Relaxed structures: amorphous SiO2/HfO2 with an oxide layer of 50% Al and 50% Li

Each slab has the added oxide between SiO2 below and HfO2 above. Learned potentials melted, quenched and relaxed it. DFT then relaxed only its middle, for up to 12 steps.

A slab (Al4Hf24Li4O104Si24), relaxed in r2SCAN:
160
Lattice="10.5 0 0 0 10.5 0 0 0 28" pbc="T T F"
O 4.816 9.271 5.239
O 5.303 1.534 5.365
O 2.946 6.941 5.462
O 7.318 10.379 5.45
O 1.127 8.597 5.553
O 5.71 4.229 5.666
Si 5.718 0.02 5.813
O 1.994 0.681 5.882
O 5.503 6.865 5.947
O 0.053 6.23 6.029
Si 4.252 7.87 5.955
Si 1.434 7.113 6.148
Si 5.011 2.874 6.247
O 3.381 3.003 6.213
O 7.854 5.862 6.165
O 9.991 10.393 6.156
O 0.699 2.908 6.323
O 8.59 2.023 6.44
Si 1.025 9.971 6.381
Si 8.499 0.38 6.462
Si 6.28 5.552 6.453
Si 2.096 2.129 6.638
Si 9.253 5.872 6.997
Si 9.8 2.844 7.17
O 5.594 0.103 7.436
O 3.852 8.416 7.422
O 9.397 4.352 7.536
O 5.571 2.79 7.792
O 1.685 7.072 7.767
O 1.512 9.627 7.911
O 8.112 10.235 7.905
O 6.005 5.307 8.054
O 2.183 1.842 8.243
O 9.069 6.907 8.261
Si 2.499 8.381 8.303
O 10.091 1.973 8.506
Si 6.66 10.375 8.618
Si 5.738 3.947 8.931
O 6.927 8.706 9.003
Si 8.401 7.98 9.243
Si 0.956 1.73 9.337
O 4.268 3.989 9.719
O 9.636 8.899 9.713
O 2.791 8.239 9.881
O 0.798 0.341 10.1
O 6.572 0.495 10.119
O 6.821 4.04 10.11
O 1.019 2.804 10.51
O 8 7.034 10.484
O 5.224 7.574 10.51
Si 10.221 9.901 10.832
Si 3.703 7.502 11.008
Si 3.785 4.377 11.241
O 3.315 5.935 11.207
Si 6.655 7.467 11.243
O 8.897 0.158 11.452
Si 7.266 0.037 11.607
Si 6.636 4.53 11.674
O 6.96 8.916 11.975
O 0.587 9.222 11.989
Si 1.154 2.94 12.126
O 2.674 3.588 12.109
O 5.137 4.027 12.123
O 6.543 6.095 12.12
O 7.818 3.757 12.364
O 3.573 8.259 12.448
O 10.478 3.976 12.55
O 6.739 0.947 12.796
O 1.065 1.726 13.187
Si 9.078 3.855 13.374
Hf 1.524 8.446 13.521
Li 4.849 2.922 13.729
Li 8.581 7.949 13.721
O 10.445 7.421 13.797
O 8.935 2.403 14.122
Al 4.311 7.785 14.124
O 8.887 5.13 14.287
O 2.781 6.876 14.345
Al 7.327 1.524 14.393
O 5.736 6.92 14.56
Hf 10.343 0.929 14.832
Li 1.987 2.888 14.944
O 3.727 3.813 14.867
O 1.132 9.731 14.946
O 8.307 0.163 15.065
O 6.157 2.644 15.077
O 4.176 9.205 15.062
Al 2.844 5.306 15.169
O 1.186 4.827 15.317
Hf 10.238 6.157 15.364
O 8.178 7.618 15.542
Si 6.7 6.933 15.874
O 0.675 2.096 15.991
Hf 5.147 3.897 16.47
O 6.742 5.405 16.481
O 3.704 5.546 16.66
O 0.553 7.472 16.841
O 2.869 0.196 16.88
O 6.295 0.182 16.9
O 6.161 8.096 16.921
Hf 8.042 9.491 16.926
O 10.01 10.394 16.892
O 9.447 5.306 16.957
Hf 4.574 9.489 16.961
Li 0.401 3.712 17.107
Hf 1.338 9.344 17.098
Al 8.035 4.354 17.606
O 4.308 2.497 17.663
O 9.1 2.895 17.717
O 6.634 3.266 17.805
O 3.116 8.238 17.767
O 8.825 8.256 18.232
Hf 10.043 1.411 18.429
Hf 6.277 1.44 18.492
Hf 2.833 1.453 18.5
Hf 3.058 6.287 18.461
Hf 9.804 6.584 18.537
O 1.225 2.547 18.557
O 8.088 0.396 18.753
O 4.644 0.171 18.917
O 1.187 5.629 18.888
O 1.208 10.399 18.882
O 4.545 5.246 19.024
O 8.273 5.349 19.037
O 2.92 1.333 20.596
O 6.416 1.33 20.597
O 9.921 1.329 20.602
O 2.922 6.583 20.604
O 6.418 6.579 20.606
O 9.917 6.579 20.606
O 2.915 4.056 20.798
O 6.416 4.055 20.797
O 9.921 4.052 20.797
O 2.916 9.307 20.801
O 6.419 9.302 20.796
O 9.918 9.303 20.793
Hf 1.168 5.168 21.09
Hf 4.667 5.17 21.091
Hf 8.17 5.169 21.088
Hf 1.167 10.419 21.083
Hf 4.669 10.417 21.084
Hf 8.167 10.418 21.083
Hf 2.917 2.58 22.183
Hf 6.416 2.582 22.181
Hf 9.918 2.583 22.184
Hf 2.917 7.833 22.188
Hf 6.419 7.831 22.188
Hf 9.918 7.835 22.185
O 1.175 1.287 22.556
O 4.669 1.287 22.555
O 8.161 1.29 22.553
O 1.166 3.727 22.616
O 4.664 3.727 22.612
O 8.169 3.729 22.608
O 1.174 6.54 22.56
O 4.668 6.536 22.565
O 8.17 6.539 22.561
O 1.163 8.98 22.61
O 4.669 8.977 22.609
O 8.169 8.98 22.609

A slab (Al4Hf24Li4O104Si24), relaxed in r2SCAN:
160
Lattice="10.5 0 0 0 10.5 0 0 0 28" pbc="T T F"
O 3.835 1.949 5.234
O 5.42 7.312 5.233
O 4.566 9.791 5.316
O 7.179 9.641 5.395
O 4.214 4.76 5.481
O 2.009 0.063 5.668
O 0.617 8.298 5.725
O 9.753 10.49 5.726
O 2.869 7.014 5.772
Si 5.799 8.831 5.799
Si 3.579 0.453 5.877
O 0.619 5.64 5.86
Si 4.319 6.324 5.976
O 7.817 1.751 6.084
Si 3.627 3.347 6.08
Si 8.202 0.136 6.206
Si 0.658 9.84 6.222
O 2.006 3.444 6.258
Si 1.352 7.005 6.321
O 9.778 3.491 6.368
Si 0.667 4.243 6.69
Si 8.435 2.931 7.068
O 5.976 8.555 7.392
O 3.978 0.544 7.455
O 4.425 3.103 7.476
O 7.401 4.099 7.591
O 4.625 6.351 7.579
O 0.725 9.852 7.831
O 8.092 10.269 7.801
O 1.272 7.04 7.954
Si 4.677 1.736 8.314
O 0.771 4.534 8.289
O 8.822 2.155 8.435
Si 5.634 7.336 8.405
O 6.238 1.427 8.638
Si 7.788 0.97 8.849
O 6.863 6.361 8.855
Si 7.048 4.781 9.042
Si 1.16 5.893 9.125
Si 1.095 9.698 9.415
O 5.644 4.25 9.625
Li 2.057 2.376 9.66
O 2.472 8.865 9.735
O 4.025 2.161 9.766
O 2.607 6.147 9.818
O 4.808 7.728 9.758
O 10.391 8.795 10.001
O 1.208 0.658 10.109
O 8.248 4.657 10.107
O 8.037 0.359 10.289
O 0.107 5.756 10.323
Si 3.272 7.578 10.301
Si 4.981 3.213 10.692
Si 9.171 5.567 11.089
O 8.734 7.136 11.22
O 6.178 2.523 11.43
O 1.622 3.044 11.365
Si 9.911 8.23 11.442
O 4.004 4.151 11.639
Al 0.942 1.421 11.734
Si 8.668 0.401 11.768
O 9.729 1.558 11.95
O 3.303 7.411 11.94
O 0.678 7.641 12.234
O 9.297 9.483 12.235
Li 4.937 5.954 12.301
Si 2.534 3.912 12.398
O 9.108 4.956 12.576
O 7.368 0.455 12.766
O 1.914 5.359 12.769
O 4.46 1.321 12.916
Si 1.991 7.001 12.946
O 1.857 0.719 13.01
Al 6.117 1.83 13.062
O 6.32 5.871 13.575
O 7.197 3.112 13.739
Al 7.702 4.814 13.676
Si 3.095 1.447 13.753
O 2.721 3.068 13.754
Li 10.28 4.491 14.43
O 2.078 7.433 14.444
Si 7.427 10.318 14.367
O 6.692 8.941 14.509
O 6.329 1.007 14.831
O 8.779 0.375 15.02
O 3.393 0.865 15.232
O 4.384 8.142 15.245
O 10.173 2.779 15.301
O 8.48 4.746 15.258
Hf 5.56 6.525 15.342
Hf 8.245 2.425 15.354
O 4.23 5.196 15.584
Hf 5.016 9.976 15.746
Li 10.441 10.334 15.861
Hf 2.605 7.885 16.432
O 1.024 8.999 16.704
O 2.269 3.091 16.795
Al 0.516 2.783 16.86
O 1.721 6.115 16.927
O 6.729 6.182 16.904
O 6.428 9.823 17.031
O 0.712 1.052 17.147
O 7.491 2.94 17.07
O 3.566 9.707 17.121
Hf 2.891 1.157 17.384
Hf 3.22 4.768 17.387
Hf 8.45 4.999 17.39
O 4.71 1.841 17.696
O 10.217 4.086 17.732
O 4.142 6.877 17.71
O 9.374 6.56 18.046
O 9.292 9.797 18.273
O 4.839 4.429 18.532
Hf 0.709 9.789 18.579
Hf 6.139 2.777 18.658
Hf 0.678 6.117 18.702
Hf 5.748 6.289 18.732
Hf 7.421 9.723 18.662
O 7.28 4.629 19.083
O 2.103 4.721 19.126
O 1.557 7.946 19.077
O 2.143 0.695 19.16
O 7.148 1.111 19.221
O 6.98 7.859 19.205
O 0.662 2.724 20.823
O 5.907 2.74 20.822
O 0.665 6.227 20.824
O 5.91 6.23 20.822
O 0.659 9.733 20.817
O 5.909 9.728 20.814
O 3.186 2.734 21.021
O 8.435 2.734 21.016
O 3.189 6.231 21.017
O 8.441 6.228 21.011
O 3.186 9.733 21.009
O 8.433 9.729 21.021
Hf 2.071 0.982 21.303
Hf 7.323 0.982 21.303
Hf 2.073 4.482 21.309
Hf 7.32 4.482 21.306
Hf 2.073 7.982 21.301
Hf 7.322 7.977 21.303
Hf 4.657 2.733 22.407
Hf 9.907 2.729 22.405
Hf 4.658 6.232 22.407
Hf 9.906 6.228 22.404
Hf 4.657 9.731 22.398
Hf 9.909 9.729 22.402
O 0.7 0.977 22.777
O 3.51 0.98 22.829
O 5.949 0.983 22.77
O 8.76 0.982 22.83
O 0.7 4.477 22.779
O 3.509 4.485 22.838
O 5.951 4.485 22.781
O 8.759 4.482 22.833
O 0.7 7.984 22.771
O 3.51 7.986 22.828
O 5.95 7.982 22.774
O 8.76 7.975 22.83

A slab (Al4Hf24Li4O104Si24), relaxed in r2SCAN:
160
Lattice="10.5 0 0 0 10.5 0 0 0 28" pbc="T T F"
O 3.696 0.195 5.245
O 1.957 2.213 5.283
O 0.95 10.071 5.332
O 6.264 9.827 5.446
O 7.103 7.134 5.619
O 8.821 9.131 5.628
Si 2.177 0.62 5.705
O 6.562 4.452 5.713
O 9.173 5.46 5.709
O 1.336 4.87 5.799
O 0.394 7.495 5.96
Si 5.102 0.3 6.102
Si 2.313 3.588 6.149
O 3.919 3.954 6.058
Si 7.304 8.705 6.073
Si 10.387 9.056 6.116
O 5.554 1.892 6.221
Si 7.601 5.665 6.156
Si 0.138 5.901 6.31
Si 5.445 3.518 6.516
O 2.238 0.575 7.314
O 4.855 10.169 7.586
O 2.057 3.175 7.697
O 6.982 8.707 7.687
O 10.259 9.547 7.659
O 7.612 5.646 7.778
O 0.058 5.784 7.924
O 5.776 3.847 8.106
Si 1.889 1.726 8.381
O 4.657 7.613 8.491
Si 5.565 8.991 8.452
O 0.335 1.472 8.778
Si 6.919 4.729 8.91
O 1.863 7.462 8.909
Si 10.296 10.442 8.987
O 8.669 0.096 9.105
Si 0.983 6.114 9.278
O 8.022 3.65 9.484
Si 3.332 7.915 9.498
O 2.851 1.567 9.641
O 2.203 5.093 9.775
O 6.687 1.379 9.934
O 6.156 9.371 9.883
O 3.273 9.484 9.869
Si 7.37 10.409 10.028
O 6.368 5.501 10.223
Li 10.244 2.928 10.447
O 0.253 9.743 10.356
Si 7.434 2.623 10.596
O 0.049 6.141 10.639
Si 3.322 0.422 10.74
O 3.641 7.038 10.812
Si 3.065 5.558 11.12
O 8.767 2.011 11.332
O 4.618 0.688 11.523
O 7.945 10.009 11.5
O 4.296 4.636 11.565
O 6.533 3.355 11.678
Si 5.903 4.852 11.68
O 2.031 0.423 11.777
O 0.353 3.762 11.894
Si 0.75 9.996 11.877
Si 0.44 5.343 12.084
Si 8.571 0.736 12.334
O 2.04 5.674 12.361
O 0.995 8.587 12.614
Li 5.745 0.114 12.69
O 10.11 0.375 12.793
O 6.389 5.565 13.024
O 7.505 1.044 13.454
O 10.276 5.692 13.516
O 3.431 8.477 13.617
Li 0.986 3.481 13.672
Si 1.86 8.686 14.017
O 5.757 9.685 14.298
O 1.555 10.166 14.569
Si 4.618 8.612 14.708
Hf 6.729 5.57 15.028
Hf 0.029 0.809 15.074
O 5.342 7.184 15.098
O 1.386 7.642 15.146
Al 9.75 5.822 15.16
Hf 7.281 0.195 15.274
O 1.026 2.523 15.286
O 8.47 7.02 15.324
O 9.032 9.711 15.263
O 8.531 4.511 15.421
O 8.678 1.707 15.646
Li 3.817 5.064 15.628
O 5.544 4.093 15.653
O 3.963 8.942 16.158
Al 8.701 8.374 16.383
Al 8.593 3.164 16.575
O 6.228 1.031 16.739
O 0.242 5.906 16.688
O 3.206 3.765 16.878
O 0.412 0.69 16.978
O 6.585 6.263 17.044
O 7.119 9.039 17.005
O 3.372 6.51 17.091
Hf 1.553 7.596 17.139
Hf 5.016 2.658 17.232
Hf 1.638 2.418 17.337
Hf 5.135 7.708 17.331
O 3.388 1.267 17.388
O 10.067 8.475 17.54
O 10.02 3.339 17.606
O 7.227 3.383 17.685
O 2.006 9.196 18.312
Hf 6.624 0.012 18.523
Hf 10.433 5.053 18.546
Hf 3.276 5.064 18.57
Hf 6.757 5.089 18.617
O 4.897 9.328 18.591
Hf 0.044 10.192 18.618
O 4.976 3.974 18.745
Al 3.327 10.431 18.683
O 1.644 3.871 18.833
O 8.621 0.468 18.87
O 8.623 5.92 19.005
O 1.527 6.433 18.967
O 1.568 1.091 19.118
O 5.257 1.355 19.09
O 5.078 6.483 19.07
O 3.355 5.19 20.696
O 6.857 5.189 20.693
O 10.352 5.188 20.695
O 3.348 10.439 20.696
O 6.852 10.439 20.696
O 10.351 10.439 20.697
O 3.356 2.467 20.896
O 6.858 2.468 20.893
O 10.355 2.467 20.894
O 3.355 7.718 20.89
O 6.854 7.717 20.888
O 10.355 7.717 20.891
Hf 1.604 1.355 21.182
Hf 5.108 1.357 21.181
Hf 8.605 1.355 21.182
Hf 1.605 6.606 21.178
Hf 5.104 6.605 21.176
Hf 8.605 6.605 21.175
Hf 3.356 3.941 22.283
Hf 6.858 3.944 22.281
Hf 10.355 3.941 22.282
Hf 3.354 9.193 22.281
Hf 6.853 9.19 22.28
Hf 10.353 9.191 22.281
O 5.108 5.237 22.65
O 1.605 2.795 22.71
O 5.109 2.797 22.707
O 8.606 2.798 22.707
O 1.606 5.236 22.651
O 8.605 5.24 22.653
O 1.604 8.046 22.703
O 5.105 8.045 22.704
O 8.602 8.047 22.7
O 1.602 10.487 22.655
O 5.102 10.488 22.652
O 8.603 10.488 22.657

A slab (Al4Hf24Li4O104Si24), relaxed in r2SCAN:
160
Lattice="10.5 0 0 0 10.5 0 0 0 28" pbc="T T F"
O 8.274 3.358 5.218
O 6.327 1.685 5.3
O 5.627 4.313 5.534
O 10.084 5.055 5.628
O 4.597 10.316 5.66
O 1.891 0.118 5.758
Si 6.782 3.162 5.79
O 0.167 2.249 5.933
Si 9.652 3.538 6.074
O 1.067 7.062 6.08
O 9.02 7.674 6.1
O 9.786 10.264 6.059
Si 5.993 0.391 6.227
O 7.184 9.766 6.162
O 3.271 8.268 6.3
O 3.303 5.57 6.375
Si 10.114 6.482 6.438
Si 3.222 9.884 6.38
Si 0.534 0.724 6.462
Si 8.67 9.215 6.59
Si 4.653 4.762 6.799
Si 2.508 6.942 6.792
O 6.888 3.154 7.418
O 4.352 3.371 7.636
O 9.363 3.619 7.657
O 5.704 0.952 7.751
O 5.41 5.811 7.765
O 3.261 10.345 7.932
O 9.987 6.098 8.03
O 0.81 0.624 8.091
Si 5.638 2.513 8.225
O 8.748 9.251 8.212
O 2.224 7.022 8.384
Si 9.175 4.836 8.696
O 6.569 7.898 8.71
Si 2.168 0.381 8.981
O 7.698 5.417 8.96
Si 6.348 6.304 8.965
Si 7.63 8.952 9.367
O 2.596 1.892 9.53
O 5.901 2.72 9.743
O 2.529 4.801 9.8
Si 2.089 6.397 9.874
O 6.781 10.217 9.958
O 9.714 4.317 10.165
O 5.444 5.885 10.241
O 2.065 9.787 10.155
Si 2.588 3.271 10.439
O 0.886 6.836 10.72
O 8.234 8.216 10.705
O 3.433 7.446 10.803
O 4.491 9.742 11.231
Si 5.504 2.865 11.281
O 3.922 3.227 11.347
Si 3.022 9.079 11.253
O 1.266 3.105 11.369
Si 5.971 10.411 11.378
Si 4.805 6.614 11.512
Si 10.278 3.814 11.622
O 5.724 1.391 11.904
O 6.524 3.853 11.979
Li 10.205 6.827 12.064
O 5.982 7.544 12.051
Si 7.444 8.24 12.15
O 9.531 2.586 12.391
O 6.955 9.747 12.49
O 2.248 9.191 12.648
O 0.004 4.99 12.714
O 4.175 5.781 12.683
Li 1.114 1.872 12.916
O 8.413 7.542 13.197
O 2.823 1.108 13.463
Al 6.55 3.864 13.693
Si 2.488 10.104 14.042
Al 9.066 2.314 14.082
O 2.656 3.94 14.238
O 6.453 5.531 14.236
O 5.015 3.288 14.256
Al 3.503 2.419 14.426
O 8.727 0.675 14.545
Hf 0.938 4.992 14.636
Hf 4.286 5.296 14.606
O 7.675 3.135 14.723
O 2.427 6.416 14.777
O 3.682 9.277 14.761
Hf 8.122 6.504 14.901
O 10.481 3.011 14.95
O 1.205 10.201 15.009
O 9.998 6.226 15.129
Al 3.088 7.842 15.598
O 4.645 6.961 15.8
Li 5.853 8.796 15.805
O 3.383 1.885 16.039
Si 8.284 0.371 16.054
O 7.602 7.713 16.269
O 6.753 10.467 16.405
O 9.332 9.707 16.603
O 1.25 4.514 16.672
O 5.539 4.729 16.703
O 8.66 4.333 16.797
O 2.05 8.407 16.879
O 8.592 1.741 16.964
Hf 10.331 2.993 17.014
Hf 6.802 3.205 17.065
Hf 0.844 9.956 17.075
O 1.12 1.458 17.54
O 5.11 8.539 17.655
Hf 5.36 6.535 17.751
Hf 3.242 1.904 17.906
O 5.416 1.892 17.856
Hf 8.735 8.312 18.1
O 10.041 6.704 18.189
Li 3.287 8.502 18.176
Hf 5.657 10.369 18.265
O 3.44 6.482 18.371
O 3.571 10.492 18.432
Hf 1.845 5.311 18.455
Hf 8.725 5.283 18.561
O 7.28 6.683 18.555
O 3.087 3.769 18.767
O 10.473 9.232 18.78
O 7.18 3.84 18.873
O 0.006 4.019 18.862
O 7.259 9.393 18.959
O 1.814 0.04 20.567
O 5.315 0.043 20.569
O 8.805 0.044 20.569
O 1.814 5.291 20.572
O 5.315 5.295 20.573
O 8.806 5.295 20.574
O 1.817 2.765 20.763
O 5.319 2.767 20.769
O 8.816 2.768 20.766
O 1.816 8.014 20.765
O 5.316 8.016 20.769
O 8.815 8.017 20.767
Hf 0.067 3.88 21.055
Hf 3.567 3.88 21.054
Hf 7.066 3.885 21.058
Hf 0.067 9.128 21.051
Hf 3.568 9.129 21.052
Hf 7.066 9.134 21.055
Hf 1.817 1.292 22.15
Hf 5.317 1.294 22.154
Hf 8.816 1.295 22.153
Hf 1.817 6.543 22.155
Hf 5.317 6.544 22.158
Hf 8.815 6.545 22.158
O 7.065 0 22.53
O 0.065 5.249 22.526
O 3.567 5.249 22.528
O 7.064 5.251 22.536
O 0.064 10.499 22.52
O 3.566 10.498 22.523
O 0.068 2.44 22.579
O 3.566 2.439 22.58
O 7.068 2.442 22.581
O 0.067 7.691 22.58
O 3.566 7.691 22.582
O 7.068 7.693 22.583

A slab (Al4Hf24Li4O104Si24), relaxed in r2SCAN:
160
Lattice="10.5 0 0 0 10.5 0 0 0 29" pbc="T T F"
O 10.432 10.447 5.495
O 2.629 0.649 5.596
O 0.204 5.222 5.593
O 7.85 9.579 5.619
O 2.8 4.302 5.713
O 0.784 2.546 5.774
O 5.471 4.987 5.825
O 8.093 5.905 5.784
O 9.876 7.841 5.947
O 6.049 7.687 5.978
O 5.212 10.276 5.992
Si 1.084 0.961 6.077
Si 1.238 4.073 6.175
Si 9.383 9.387 6.188
O 4.524 2.376 6.309
Si 6.55 6.152 6.291
Si 9.622 6.257 6.294
Si 4.257 4.004 6.408
Si 6.425 9.243 6.376
Si 4.026 0.804 6.465
O 1.032 0.646 7.665
O 1.184 4.244 7.786
O 9.28 9.691 7.794
O 6.723 6.075 7.886
O 9.85 6.064 7.912
O 3.598 0.367 7.998
O 4.113 4.438 7.966
O 6.734 9.429 7.979
Si 8.024 10.09 8.742
Si 2.177 0.593 8.787
O 7.815 1.216 8.832
Si 0.467 5.274 8.806
O 5.628 2.714 9.112
Si 4.733 4.021 9.376
O 1.636 6.211 9.447
Si 6.581 6.291 9.447
O 2.008 1.875 9.77
O 2.119 9.807 9.817
Si 6.943 2.103 9.882
O 5.88 7.67 9.865
O 10.131 4.591 10.008
O 5.619 5.149 10.055
O 8.034 6.028 10.052
O 8 9.512 10.24
O 7.886 3.276 10.52
O 3.604 3.73 10.467
Si 8.679 4.708 10.759
Si 2.107 6.591 10.948
Si 2.931 2.377 11.011
O 10.338 9.892 10.958
O 6.423 1.143 11.087
O 3.622 7.096 11.067
Si 1.35 9.467 11.202
Si 5.096 7.764 11.284
O 3.912 1.175 11.358
O 1.226 7.851 11.492
Si 8.878 9.614 11.604
O 5.021 9.343 11.652
Si 5.214 0.42 11.891
O 1.682 5.391 11.931
O 10.329 3.376 12.245
O 8.519 5.119 12.313
O 2.282 2.841 12.405
O 5.901 6.926 12.388
O 8.705 8.213 12.412
O 8.688 0.451 12.509
O 1.888 10.101 12.59
Si 1.226 4.04 12.691
Li 10.429 7.554 13.026
Hf 9.146 2.223 13.288
Hf 7.635 6.647 13.321
O 5.384 0.641 13.505
O 7.216 2.49 13.892
O 0.35 1.559 14.255
O 1.255 4.457 14.251
Si 6.486 1.237 14.537
O 0.072 8.796 14.467
Hf 1.277 10.329 14.451
O 6.8 7.991 14.711
O 6.959 5.302 14.789
O 9.299 6.41 14.755
O 7.502 0.064 15.026
O 9.396 3.293 15.086
Li 5.592 6.588 15.337
Li 5.625 4.126 15.373
O 3.002 10.418 15.369
Al 2.373 4.672 15.519
O 3.946 5.391 15.522
Si 7.137 9.148 15.734
Al 0.407 2.569 15.847
O 5.776 1.653 15.983
Hf 8.477 4.796 15.967
Hf 9.933 7.785 16.09
O 2.231 3.052 16.253
Hf 4.281 0.344 16.692
O 0.506 1.027 16.747
O 8.373 8.784 16.709
O 5.769 9.373 16.665
O 1.142 8.474 16.834
O 1.905 5.533 17.049
O 7.022 3.997 17.221
Al 3.752 6.017 17.242
O 9.506 6.057 17.333
O 5.51 6.575 17.279
O 10.209 3.493 17.427
Al 3.008 3.188 17.886
O 4.154 1.887 17.997
Hf 6.714 1.95 18.197
O 4.125 4.528 18.181
O 3.719 9.794 18.289
O 8.557 1.454 18.372
Hf 0.419 5.174 18.45
O 3.549 7.367 18.406
Hf 10.481 1.631 18.523
Hf 5.369 8.32 18.518
Hf 1.968 8.696 18.535
Hf 6.013 5.035 18.813
O 1.614 3.252 19.028
O 6.219 0.093 19.086
O 1.04 6.981 19.17
O 1.106 10.453 19.198
O 6.752 6.936 19.348
Li 4.045 0.961 19.586
O 6.529 3.247 19.597
O 10.433 5.022 20.592
O 5.067 8.666 20.579
O 5.097 5.404 20.71
O 10.386 1.691 20.785
O 5.19 1.702 20.943
O 2.456 5.206 20.946
O 10.441 8.629 20.941
O 2.378 8.668 20.886
O 2.395 1.55 21.032
Hf 1.555 3.413 21.173
O 7.65 4.906 21.235
Hf 1.349 6.868 21.192
Hf 6.382 10.362 21.179
Hf 1.267 10.364 21.256
Hf 6.591 6.732 21.363
O 7.626 8.758 21.407
O 7.701 1.274 21.831
Hf 6.503 3.211 22.321
Hf 3.865 8.64 22.301
Hf 9.229 5.092 22.419
Hf 3.985 5.341 22.455
Hf 9.287 8.433 22.457
Hf 3.917 1.454 22.553
Hf 9.462 1.754 22.552
O 3.141 3.418 22.624
O 0.226 3.417 22.699
O 5.214 7.17 22.737
O 5.16 10.177 22.749
O 0.035 6.844 22.761
O 2.722 6.958 22.79
O 8.095 6.784 22.88
O 2.611 10.301 22.862
O 10.134 10.329 22.905
O 5.673 4.697 23.241
O 8.313 3.364 23.261
O 5.443 2.144 23.561

A slab (Al4Hf24Li4O104Si24), relaxed in r2SCAN:
160
Lattice="10.5 0 0 0 10.5 0 0 0 28" pbc="T T F"
O 8.019 7.15 5.267
O 6.321 9.27 5.372
O 5.318 6.712 5.519
O 8.17 0.663 5.722
O 4.869 4.063 5.659
Si 6.573 7.713 5.845
O 5.598 1.404 5.894
O 0.346 6.641 5.914
O 3.066 2.214 6.072
Si 6.651 0.181 6.159
O 2.818 5.676 6.165
O 0.367 1.914 6.31
Si 4.449 5.534 6.259
Si 9.285 6.987 6.305
Si 4.62 2.615 6.392
O 8.524 3.012 6.491
Si 9.27 1.555 6.587
O 1.88 10.378 6.637
Si 1.857 1.486 6.869
Si 1.638 6.504 6.916
O 9.398 8.479 6.958
O 8.886 5.684 7.188
O 2.342 7.92 7.236
O 6.735 7.722 7.465
Si 8.494 4.187 7.604
O 6.513 10.289 7.757
O 9.37 0.597 7.91
O 4.791 5.529 7.855
Si 1.972 9.331 7.871
O 4.869 2.918 7.993
Si 9.541 9.507 8.214
O 7.057 4.287 8.304
O 1.124 5.967 8.382
O 2.27 1.735 8.457
O 9.59 3.572 8.632
Si 5.484 4.293 8.649
Si 6.81 8.898 8.574
O 0.569 9.319 8.707
O 3.149 9.835 8.863
O 8.326 9 9.217
O 5.595 8.939 9.634
Si 2.777 1.697 10.016
Si 1.125 6.202 10.007
Si 4.268 9.817 10.045
O 4.227 0.946 10.242
Si 9.612 3.916 10.23
O 5.574 3.989 10.244
O 10.421 5.244 10.543
O 2.53 5.593 10.529
O 0.948 7.656 10.555
O 3.068 3.127 10.701
O 8.128 4.16 10.821
O 1.593 0.882 10.915
O 10.251 2.644 10.944
O 7.088 1.727 11.089
Si 6.777 3.342 11.17
Li 10.018 8.618 11.26
O 9.313 0.22 11.374
O 3.914 9.233 11.518
Si 0.126 1.23 11.584
Si 3.101 4.529 11.58
Li 1.945 8.615 11.777
Si 7.783 0.551 12.041
O 6.75 9.811 12.158
O 4.343 5.324 12.265
O 6.424 3.597 12.717
O 2.19 4.049 12.845
Al 5.096 9.469 12.841
O 0.314 8.756 12.94
O 0.336 1.427 13.178
Li 2.059 2.201 13.377
O 8.08 1.204 13.518
Li 5.956 1.942 13.641
Al 4.687 6.324 13.627
O 0.429 6.125 13.656
O 4.94 0.355 13.928
O 4.449 8.089 13.902
O 9.221 3.7 14.097
Si 0.244 7.682 14.069
Al 9.52 1.984 14.217
O 6.447 6.216 14.154
Hf 7.422 4.363 14.307
Hf 1.626 4.877 14.574
O 3.317 5.923 14.761
O 1.718 2.851 15.097
O 9.424 7.631 15.131
O 6.314 3.005 15.225
O 1.355 7.911 15.282
O 6.708 9.075 15.342
Al 5.467 10.293 15.466
Hf 7.461 7.356 15.644
Hf 3.387 7.802 15.934
O 9.971 1.915 16.023
O 7.845 5.246 16.159
Si 1.151 1.969 16.326
O 1.516 0.416 16.537
O 4.299 9.488 16.532
O 1.036 5.465 16.588
O 5.61 1.099 16.734
Si 5.96 2.701 16.768
O 4.808 6.694 16.804
Hf 0.173 7.361 17.03
O 8.474 10.396 17.068
O 4.758 3.615 17.313
O 8.458 7.302 17.465
O 1.655 2.76 17.646
O 2.1 8.184 17.576
O 7.279 3.073 17.673
Hf 8.824 1.68 17.849
Hf 8.38 5.084 18.111
Hf 4.811 5.341 18.226
O 9.745 3.572 18.252
Hf 1.45 10.019 18.325
Hf 1.171 4.484 18.403
O 6.29 8.636 18.398
O 10.289 8.764 18.396
Hf 5.137 10.211 18.371
Hf 8.204 9.164 18.529
O 2.966 5.6 18.843
O 10.225 6.005 18.762
O 3.234 0.34 18.892
O 6.884 0.66 18.938
O 10.278 0.812 18.903
O 6.659 5.728 18.904
O 1.422 4.662 20.518
O 4.918 4.663 20.52
O 8.427 4.665 20.52
O 1.418 9.913 20.512
O 4.928 9.914 20.514
O 8.422 9.915 20.513
O 1.426 1.941 20.701
O 4.921 1.942 20.706
O 8.424 1.941 20.706
O 1.423 7.187 20.71
O 4.923 7.189 20.708
O 8.421 7.19 20.709
Hf 3.172 0.823 20.992
Hf 6.672 0.824 20.994
Hf 10.174 0.822 20.993
Hf 3.172 6.07 21.003
Hf 6.671 6.073 21
Hf 10.172 6.071 21.003
Hf 1.425 3.406 22.099
Hf 4.922 3.406 22.101
Hf 8.425 3.406 22.099
Hf 1.422 8.657 22.097
Hf 4.923 8.658 22.097
Hf 8.422 8.661 22.098
O 3.172 2.253 22.526
O 6.672 2.26 22.522
O 10.176 2.257 22.519
O 3.168 4.697 22.477
O 6.673 4.7 22.471
O 10.177 4.699 22.477
O 3.175 7.507 22.529
O 6.671 7.51 22.526
O 10.171 7.509 22.526
O 3.17 9.947 22.46
O 6.674 9.953 22.469
O 10.172 9.951 22.468
